Relaxed surfaces of Ag2CdSiSe3S (Cm)

Miller indices refer to the conventional cell with roughly a = 8.0 Å, b = 8.1 Å, c = 7.1 Å, beta = 123.7°. A slab's termination, or an adsorbate's site, needn't be the most stable one. Unless it was free, the lattice is the bulk crystal's, which may come from another functional.

A (001) slab (6 Ag, 3 Cd, 3 S, 9 Se and 3 Si atoms), relaxed in r2SCAN+rVV10 with the first 12 atoms held:
24
Lattice="5.6757 0 0 -0.0756 5.6752 0 0 0 32.1211" pbc="T T F"
S 2.921 2.96 11.487
Se 5.381 5.454 11.66
Ag 4.171 1.546 13.107
Ag 1.49 4.191 13.107
Se 2.693 0.172 14.777
Se 0.136 2.695 14.777
Si 1.366 1.385 16.155
Cd 4.181 4.237 16.152
S 0.157 0.159 17.394
Se 2.617 2.652 17.567
Ag 4.401 1.389 19.014
Ag 1.33 4.419 19.014
Ag 1.309 4.218 8.357
Se 3.256 0.014 8.769
Se 5.142 2.708 8.758
Cd 1.354 1.353 10.157
Si 4.14 4.178 10.22
Se 5.575 3.039 20.726
Se 2.966 5.529 20.718
Si 4.218 4.228 22.133
Cd 1.437 1.406 22.183
S 3.257 2.827 23.441
Se 5.268 0.04 23.618
Ag 1.444 4.247 23.867

A (010) slab (6 Ag, 3 Cd, 3 S, 9 Se and 3 Si atoms), relaxed in r2SCAN+rVV10:
24
Lattice="7.0983 0 0 -2.6772 6.6349 0 0 0 26.2459" pbc="T T F"
Se 2.74 0.893 7.035
Ag 0.475 0.476 7.836
Se 1.203 4.369 8.645
Si 3.567 0.024 8.885
S 5.594 0.805 9.074
Cd -0.935 3.248 9.531
Se 2.521 0.679 10.843
Ag 1.839 3.266 10.921
Ag -2.669 6.633 10.899
Se 4.501 4.018 11.356
Se 6.035 1.026 13.123
Si 5.761 3.303 13.123
S 0.72 3.949 13.123
Cd 0.954 6.53 13.123
Se 4.501 4.018 14.889
Ag 1.839 3.266 15.325
Ag -2.669 6.633 15.347
Se 2.521 0.679 15.403
Cd -0.935 3.248 16.715
S 5.594 0.805 17.172
Si 3.567 0.024 17.361
Se 1.203 4.369 17.6
Ag 0.475 0.476 18.41
Se 2.74 0.893 19.211

A (11-2) slab (8 Ag, 4 Cd, 4 S, 12 Se and 4 Si atoms), relaxed in r2SCAN+rVV10 with the first 13 atoms held:
32
Lattice="5.6757 0 0 2.7598 10.3909 0 0 0 26.8731" pbc="T T F"
S 2.846 9.54 11.059
Cd 6.945 7.52 11.173
Se 2.901 5.47 11.428
Ag 1.26 3.575 12.149
Se 2.546 1.299 12.334
Si 4.055 9.844 12.776
Se 5.382 8.063 13.221
Ag 4.255 5.752 13.652
S 5.686 3.818 14.286
Cd 4.11 1.798 14.4
Se 2.825 10.139 14.655
Ag 6.86 8.244 15.375
Se 2.47 5.968 15.561
Se 3.068 0.665 7.611
S 3.255 4.761 7.684
Ag 7.137 6.225 8.074
Cd 1.85 2.722 8.467
Se 5.199 7.245 9.157
Ag 4.265 10.066 9.218
Si 4.21 5.189 9.539
Ag 4.015 0.914 10.048
Se 5.434 3.301 10.009
Si 1.199 4.134 16.046
Se 2.395 2.207 16.404
Ag 0.866 0.147 17.222
S 5.511 8.7 17.45
Cd 4.126 6.39 17.626
Ag 4.449 2.332 17.913
Se 5.859 4.477 18.042
Si 7.216 8.82 18.662
Se 5.165 0.376 19.409
Se 2.452 7.073 19.572

A (111) slab (8 Ag, 4 Cd, 4 S, 12 Se and 4 Si atoms), relaxed in r2SCAN+rVV10 with the first 12 atoms held:
32
Lattice="5.6757 0 0 -2.6891 10.332 0 0 0 26.8642" pbc="T T F"
S 3.072 9.333 11.142
Ag 1.335 1.088 11.663
Se -0.143 3.169 12.247
Cd 1.421 5.277 12.455
Se -0.143 7.387 12.71
Ag 1.641 9.25 13.175
Se 2.977 1.1 13.689
Si 4.206 2.963 14.071
S 2.997 4.677 14.387
Ag -1.429 6.764 14.907
Se 2.768 8.845 15.492
Cd 1.345 0.621 15.7
Se 0.079 0.271 7.246
S 0.317 3.88 7.557
Si 0.944 2.024 8.192
Se -0.301 7.927 8.793
Ag 1.12 5.778 8.929
Cd 1.425 9.852 9.186
Se 2.723 1.876 9.545
Ag -0.889 3.669 9.73
Se 3.158 5.681 10.463
Si -1.362 7.641 10.776
Se -0.029 2.862 15.858
Ag 1.978 4.653 16.739
Se 0.216 6.781 16.953
Si 1.387 8.723 17.339
S 3.112 0.297 17.575
Ag 4.028 2.912 17.765
Cd 3.822 6.244 18.539
Ag -1.403 9.78 18.792
Se 2.531 4.178 19.257
Se 2.363 8.368 19.38

A (001) slab (8 Ag, 4 Cd, 4 S, 12 Se and 4 Si atoms), relaxed in r2SCAN+rVV10 with the first 10 atoms held:
32
Lattice="5.6757 0 0 -0.0756 5.6752 0 0 0 38.0282" pbc="T T F"
Si 1.366 1.385 16.155
Cd 4.181 4.237 16.152
S 0.157 0.159 17.394
Se 2.617 2.652 17.567
Ag 4.401 1.389 19.014
Ag 1.33 4.419 19.014
Se 5.528 3.046 20.684
Se 2.972 5.568 20.684
Cd 1.416 1.435 22.059
Si 4.202 4.258 22.062
Ag 1.323 4.206 8.312
Se 3.273 0.016 8.706
Se 5.136 2.704 8.694
Cd 1.347 1.339 10.075
Si 4.145 4.179 10.162
S 2.841 3.017 11.402
Se 5.483 5.36 11.6
Ag 4.188 1.526 12.878
Ag 1.577 4.147 13.238
Se 0.083 2.639 14.74
Se 2.76 0.24 14.753
S 2.945 3.08 23.324
Se 5.51 5.467 23.506
Ag 4.26 1.62 24.817
Ag 1.622 4.256 25.13
Se 2.879 0.31 26.674
Se 0.168 2.687 26.652
Si 1.464 1.439 28.075
Cd 4.293 4.293 28.119
S 0.511 0.034 29.382
Se 2.438 2.933 29.553
Ag 4.368 1.458 29.798
